Relaxed structures: amorphous As14Si10Te76

A learned potential made each cell by melting and quenching, and set its density. DFT then relaxed only the atoms.

A cell of the glass (As12Si8Te62), relaxed in r2SCAN-D3:
82
Lattice="14.1837 0 0 0 14.1837 0 0 0 14.1837" pbc="T T T"
Te 3.8 7.864 0.448
Te 13.04 4.262 0.468
Si 0.163 6.391 0.503
Te 2.206 2.135 0.674
Te 7.135 5.761 0.701
Te 9.567 2.042 0.82
Te 5.832 0.498 0.878
Te 12.715 8.273 1.107
Te 10.032 11.504 1.159
Te 9.645 6.629 1.465
Si 11.958 13.098 1.577
As 0.391 10.068 1.781
Te 2.1 6.075 2.034
Si 5.775 7.449 2.002
Te 3.022 11.957 2.123
Te 7.015 9.621 2.481
Te 11.398 1.102 2.702
Te 7.317 1.185 3.078
Te 3.209 1.652 3.224
As 1.243 13.546 3.214
Te 13.186 11.692 3.354
As 3.51 9.734 3.582
Te 6.002 3.824 3.924
Si 9.479 6.395 3.951
Te 13.854 3.047 4.083
Te 1.053 9.11 4.176
Te 5.007 6.618 4.276
As 10.388 9.754 4.543
Te 9.357 12.227 4.643
Te 11.737 6.92 4.833
Te 8.616 4.226 4.921
Te 8.054 8.418 4.872
Te 5.149 12.836 5.003
Te 2.194 3.756 5.12
Te 1.772 13.185 5.772
Te 12.05 4.014 5.944
Te 4.547 10.292 5.967
Te 7.596 1.096 6.784
Te 0.691 5.88 6.838
Si 10.753 10.094 6.899
Te 13.423 12.907 6.869
Te 11.334 1.379 6.953
As 9.678 12.235 7.229
Si 6.143 13.272 7.257
Te 2.418 7.999 7.512
Te 13.195 10.151 7.547
Te 4.275 2.017 7.628
Te 4.965 6.897 7.881
Te 9.724 8.037 7.985
Te 7.378 11.28 8.126
Te 1.524 2.091 8.201
Te 7.236 4.576 8.656
Te 9.959 4.659 9.112
Te 2.705 12.608 9.124
As 4.89 14.117 9.109
As 10.583 2.06 9.366
Te 8.106 1.106 9.549
Te 12.834 7.24 9.482
As 0.682 5.598 9.609
Te 11.538 12.919 10.144
Te 8.34 8.689 10.368
Te 1.439 0.527 10.479
Te 13.524 3.506 10.549
Te 4.518 6.54 10.635
Te 4.397 10.359 10.807
As 6.519 4.901 11.198
Te 0.46 10.529 11.587
Te 9.123 12.646 11.629
As 5.011 2.944 11.713
As 13.312 8.282 11.876
Si 12.619 11.896 12.175
As 11.828 4.571 12.334
Te 1.213 6.797 12.394
Te 10.062 8.561 12.494
Te 10.913 2.104 12.557
Te 4.254 12.467 12.597
Te 6.048 8.975 12.679
Te 7.066 1.704 12.865
Si 10.55 11.045 12.927
Te 3.786 4.154 13.809
Te 6.557 11.549 13.876
Te 13.537 13.539 13.863

A cell of the glass (As10Si8Te59), relaxed in r2SCAN-D3:
77
Lattice="13.9035 0 0 0 13.9035 0 0 0 13.9035" pbc="T T T"
Te 12.281 9.911 0.049
Te 5.926 6.092 0.182
Te 5.354 13.445 0.429
Te 11.971 0.204 0.564
Te 3.449 3.128 0.732
Te 7.3 2.668 0.75
Te 9.746 3.948 1.096
Te 6.649 10.033 1.293
Te 1.114 6.705 1.494
As 4.317 11.138 1.46
Te 12.283 6.485 1.829
Te 8.033 0.326 2.065
As 7.59 6.796 2.117
Te 0.532 10.083 2.754
Te 13.595 2.926 3.329
Te 3.907 7.617 3.447
As 6.38 8.525 3.414
Te 2.23 13.747 3.428
Si 9.16 3.849 3.562
Te 10.666 11.696 3.63
Te 6.935 5.042 3.942
Si 12.637 5.174 3.95
Te 9.184 1.448 4.405
Te 3.598 3.83 4.472
Te 2.844 10.082 4.48
Si 13.016 11.253 4.482
Te 6.213 12.232 4.585
Te 4.413 0.363 4.994
Si 1.199 3.786 5.168
Te 10.472 5.229 5.218
Te 9.699 9.708 5.232
Te 0.497 6.201 5.446
Te 0.178 13.351 5.39
Te 12.537 9.585 6.34
Te 6.696 2.937 6.428
Te 5.583 10.148 6.457
Te 1.565 9.635 6.902
Te 10.995 1.899 7.241
Te 0.772 2.378 7.195
Te 4.459 4.421 7.214
Te 11.497 13.093 7.355
Te 7.254 0.215 8.042
Te 12.158 6.525 8.009
As 8.222 4.065 8.404
Te 8.126 7.728 8.428
Te 4.605 11.796 8.451
Si 8.988 1.832 8.819
Te 8.929 11.981 8.762
Te 4.336 7.565 8.983
Te 1.539 4.138 9.201
Te 1.621 13.699 9.539
As 12.763 4.558 9.7
Te 0.24 11.292 9.72
As 10.346 7.221 9.807
Te 11.138 9.752 9.996
Te 6.233 4.282 10.108
Si 6.501 6.868 10.143
Te 3.821 9.894 10.525
As 13.422 0.938 10.628
Te 7.051 11.246 10.921
As 12.282 12.667 10.984
Te 9.819 1.518 11.182
Te 9.983 4.284 11.265
Te 0.958 7.852 11.277
Te 5.131 13.705 11.603
Te 2.843 5.884 11.852
Te 12.791 6.051 11.868
Te 3.295 2.176 11.996
As 6.593 8.028 12.328
Si 10.266 9.898 12.399
Te 8.967 11.982 12.829
Te 9.138 7.696 12.932
Te 0.351 1.403 13.169
Si 13.052 12.209 13.209
Te 1.66 12.578 13.412
Te 2.85 9.863 13.615
As 1.413 4.67 13.746

A cell of the glass (As12Si8Te62), relaxed in r2SCAN-D3:
82
Lattice="14.1837 0 0 0 14.1837 0 0 0 14.1837" pbc="T T T"
Te 1.34 5.974 0.084
Te 10.468 1.744 0.161
Te 11.591 6.505 0.164
Te 7.597 8.49 0.506
Te 9.018 5.581 0.664
Te 7.848 0.365 0.998
Te 0.185 13.5 1.025
Te 0.86 3.367 1.06
Te 0.148 9.703 1.192
As 11.773 10.37 1.194
Te 6.222 10.869 1.153
Te 5.197 5.414 1.301
Te 3.649 1.498 1.858
Si 2.935 6.271 2.052
Te 2.787 8.618 2.893
Te 5.692 14.017 2.907
Si 4.494 3.616 2.973
As 0.131 11.632 3.015
As 10.903 8.173 3.259
Te 2.669 12.022 3.448
Te 8.959 11.392 3.559
Te 13.63 1.566 3.68
Te 10.644 13.606 3.706
Te 11.483 3.561 3.784
Te 13.292 7.186 3.77
Te 2.418 4.668 3.964
Te 9.516 5.97 4.121
Te 5.218 8.223 4.279
As 7.401 1.179 4.729
Te 6.106 3.452 4.896
Te 10.704 9.871 5.212
Te 5.6 10.741 5.214
Te 13.051 4.878 5.742
Te 13.853 9.153 5.858
Si 2.205 12.631 5.885
Si 0.217 1.127 6.06
Te 2.781 0.909 6.19
Te 13.913 12.837 6.429
Te 10.646 14.097 6.394
Te 6.609 13.625 6.642
Te 10.169 6.161 6.782
Te 9.252 2.342 6.882
Te 1.12 6.912 6.987
Te 7.68 7.46 7.091
Te 3.381 10.8 7.16
Te 13.4 2.686 7.735
As 4.768 5.771 7.763
Si 7.488 1.118 8.301
Te 2.535 4.456 8.415
Te 0.643 10.439 8.629
Te 5.341 2.331 8.781
As 6.572 4.625 9.051
Te 4.4 7.911 9.165
Te 6.859 11.216 9.15
Te 10.948 11.477 9.288
As 0.949 7.982 9.404
Te 8.558 8.327 9.594
As 12.649 8.108 9.672
Te 2.341 0.093 9.771
Te 12.29 5.554 10.006
Te 11.815 14.069 10.107
Si 8.806 12.133 10.411
Te 8.441 0.468 10.558
Te 9.555 5.884 10.626
Te 0.051 13.238 11.052
Te 2.187 4.965 11.19
Si 4.085 6.66 11.343
Te 5.276 10.294 11.49
Te 6.275 5.352 11.574
Te 13.279 9.199 12.008
Te 12.05 2.84 12.202
Te 3.418 0.269 12.358
As 9.051 9.221 12.6
Te 0.368 1.94 12.819
As 8.927 11.681 12.765
As 6.469 12.08 13.071
As 8.938 3.513 13.158
Te 3.671 8.275 13.182
Si 11.272 8.901 13.505
Te 2.364 12.261 13.606
Te 6.622 2.497 13.874
Te 11.992 12.681 13.963

A cell of the glass (As12Si8Te62), relaxed in r2SCAN-D3:
82
Lattice="14.1837 0 0 0 14.1837 0 0 0 14.1837" pbc="T T T"
As 5.306 1.714 0.242
Te 12.864 3.374 0.448
Te 6.367 4.105 0.543
Te 10.367 10.624 0.673
As 2.031 10.846 0.736
As 6.396 11.734 0.803
Te 2.822 2.076 1.075
Te 3.117 4.924 1.112
As 4.97 8.243 1.57
Si 10.618 3.557 1.679
Te 12.738 7.095 1.892
Te 10.186 6.063 2.045
Te 3.034 12.95 2.013
Te 8.207 13.199 2.13
Te 13.626 0.907 2.776
Te 6.244 10.137 2.839
Te 13.684 11.116 2.796
Te 2.781 8.251 3.109
As 11.965 13.109 3.117
As 3.758 4.396 3.586
Te 10.562 1.991 3.735
Te 6.636 6.392 3.796
Te 6.478 0.361 3.85
Te 9.659 9.163 3.949
As 1.532 12.102 4.113
Te 7.882 2.751 4.163
Te 1.172 4.329 4.264
As 4.146 6.584 4.686
Te 9.074 11.699 4.955
As 0.528 0.08 5.086
Te 0.273 8.026 5.389
Te 3.456 1.656 5.614
Te 11.956 4.931 5.58
Te 7.841 8.062 5.737
Te 12.399 13.204 5.714
Te 11.987 7.61 6.541
Te 9.437 4.721 6.683
Te 1.571 5.529 6.676
Te 3.583 9.795 6.773
Te 3.803 13.463 6.941
Te 0.834 10.565 7.024
Te 9.713 0.511 7.142
Te 6.441 3.511 7.55
Te 9.294 10.661 7.634
Te 2.559 3.019 7.867
Te 7.282 13.597 7.997
Te 11.993 10.287 8.143
Te 1.266 13.271 8.091
Te 12.651 2.8 8.172
As 9.967 2.799 8.424
Te 5.096 6.938 8.376
As 5.798 1.337 8.915
Te 4.7 10.654 9.105
Si 5.944 4.934 9.606
Te 8.792 7.571 9.571
Te 11.747 13.015 9.881
Te 12.297 7.132 9.996
Te 0.526 5.792 10.258
As 4.902 8.415 10.524
Te 13.049 2.874 10.92
Te 8.124 5.176 10.851
Te 3.061 0.957 11.033
Si 7.24 8.798 11.129
Te 0.988 10.363 11.095
Te 7.165 1.746 11.165
Te 10.919 1.126 11.32
Te 4.101 4.525 11.301
Te 7.97 11.222 11.401
Si 4.882 2.254 12.138
Te 4.08 12.868 12.236
Si 12.484 12.441 12.254
Te 11.05 6.332 12.378
Te 12.921 10.014 12.744
Si 1.774 12.003 12.83
Te 1.019 6.515 12.901
Te 0.197 13.92 13.04
Te 7.527 7.96 13.527
Te 4.024 9.587 13.699
Te 10.597 13.253 13.729
Si 8.063 10.433 13.807
Si 12.973 5.819 13.894
Te 8.928 3.016 14.067

A cell of the glass (As10Si8Te59), relaxed in r2SCAN-D3:
77
Lattice="13.9035 0 0 0 13.9035 0 0 0 13.9035" pbc="T T T"
Te 1.076 10.279 0.031
Te 1.211 5.962 0.239
Te 5.391 8.478 0.472
Te 13.848 0.219 0.67
Te 10.159 1.537 0.653
Si 11.474 5.169 0.94
Te 8.743 9.743 0.887
As 12.11 7.478 1.136
Te 11.185 11.123 1.213
As 2.476 0.267 1.289
Te 5.4 5.934 1.607
Te 9.033 5.248 1.66
Si 9.843 7.692 1.933
Te 2.681 2.766 2.043
Te 8.313 13.853 1.998
Te 5.427 2.228 2.088
Te 13.123 3.995 2.432
Te 3.797 9.73 2.374
Te 2.44 6.678 2.557
Te 5.334 11.983 2.921
Te 13.846 12.462 3.021
Te 11.394 1.994 3.731
Te 0.3 8.069 4.129
Te 7.113 10.323 4.295
Te 9.794 7.764 4.452
Te 9.569 13.712 4.49
Te 0.07 0.587 4.944
Te 9.116 3.724 4.855
Te 10.189 10.492 4.854
As 3.506 1.145 5.264
Te 13.222 5.787 5.352
Te 6.808 5.448 5.463
Te 6.031 0.454 5.634
Te 12.986 10.521 5.711
Te 4.439 7.777 6.111
As 3.957 10.419 6.37
Te 3.208 3.494 6.479
Te 2.054 13.333 6.607
As 6.379 10.904 6.814
Te 11.929 12.902 6.949
Si 5.597 3.959 7.115
Te 9.178 2.548 7.418
Si 6.743 1.957 7.491
Si 6.242 8.646 7.622
Te 13.009 2.687 7.654
As 13.026 7.002 7.671
Te 8.233 7.092 7.869
As 1.554 6.888 8.221
Te 9.804 11.597 8.279
Te 11.876 4.925 8.722
Si 3.519 10.297 8.719
Te 1.213 9.371 9.082
Te 5.708 5.204 9.338
Te 0.723 1.272 9.597
Te 3.411 12.636 9.651
Te 6.28 1.398 9.967
Te 5.327 9.076 9.976
Te 9.246 8.577 10.128
Te 3.592 3.602 10.229
As 5.994 12.596 10.316
Te 1.39 5.435 10.412
Si 10.67 12.577 10.414
Te 10.702 1.196 10.47
Te 12.977 11.842 11.114
Te 8.91 4.433 11.502
Te 8.168 6.964 12.129
Te 8.843 12.193 12.107
Te 0.767 2.304 12.159
As 8.797 0.955 12.285
Te 1.734 8.065 12.332
Te 11.583 4.25 12.474
Te 11.76 8.059 12.507
Te 3.506 0.672 12.704
Te 4.575 4.694 12.894
Te 5.648 12.619 12.961
Si 12.575 10.353 13.109
As 5.606 2.325 13.317

A cell of the glass (As12Si8Te62), relaxed in r2SCAN-D3:
82
Lattice="14.1837 0 0 0 14.1837 0 0 0 14.1837" pbc="T T T"
Te 0.653 0.074 0.087
As 7.58 7.048 0.411
Te 2.497 8.753 0.407
Te 12.507 3.2 0.56
Te 3.693 2.519 0.734
Te 7.764 2.998 1.009
Te 3.34 11.995 1.084
Te 11.322 12.717 1.201
Si 5.488 4.163 1.372
Te 10.45 7.933 1.354
As 6.556 9.072 1.396
As 4.51 7.678 1.748
Te 7.338 12.697 1.754
Te 1.183 5.667 2.538
Te 12.764 9.171 2.467
Te 0.259 1.672 2.589
Si 2.137 3.345 2.567
Te 10.477 0.806 2.703
Te 4.822 13.248 3.099
Si 9.364 7.403 3.557
Te 0.609 12.003 3.718
Si 8.595 13.684 3.712
Te 11.53 4.305 3.766
Te 5.258 4.952 3.795
Te 8.823 4.943 3.858
Te 7.175 8.585 3.955
Te 2.25 0.048 4.573
Te 3.439 3.038 4.731
Te 2.906 8.761 4.723
Te 7.043 1.28 4.758
As 11.787 13.196 5.198
Te 11.114 8.096 5.277
Te 9.486 11.924 5.303
Si 11.783 5.693 5.835
As 3.114 11.036 6.101
Te 13.51 11.447 6.148
Te 13.879 1.846 6.203
Te 0.029 5.54 6.422
Te 5.711 11.482 6.42
Te 3.721 6.819 6.547
As 0.092 8.127 6.917
Te 11.476 0.836 7.124
Te 3.385 14.03 7.226
Te 7.938 1.791 7.294
Te 10.108 5.028 7.636
Si 2.098 7.912 8.142
Te 8.388 9.158 8.156
As 5.742 9.515 8.166
Te 1.477 1.661 8.361
Te 11.618 10.293 8.496
Te 2.566 10.351 8.598
Te 4.647 4.096 8.774
Te 6.363 6.311 8.867
As 12.846 8.018 8.959
Te 6.498 0.284 9.246
Te 11.783 3.507 9.172
Te 13.613 13.828 9.68
Te 9.141 12.996 9.874
Si 8.197 10.659 10.183
Te 1.746 6.724 10.336
As 5.825 10.839 10.255
As 0.171 8.841 10.741
Te 11.756 11.913 10.885
Te 7.479 2.237 10.998
Te 8.155 5.876 10.97
Te 12.48 5.132 11.274
Te 1.473 3.278 11.497
Te 4.215 3.606 11.503
Te 3.331 0.643 11.639
Te 1.184 12.813 11.63
Te 5.27 8.88 11.901
Si 7.554 7.913 12.38
Te 9.154 9.875 12.353
Te 12.662 8.093 12.56
Te 4.556 12.402 12.821
As 13.141 1.462 12.894
Te 10.527 4.318 13.052
Te 10.898 14.083 13.066
Te 7.106 0.843 13.604
Te 1.814 6.11 14.035
As 5.259 6.101 14.171
Te 13.21 10.37 14.165
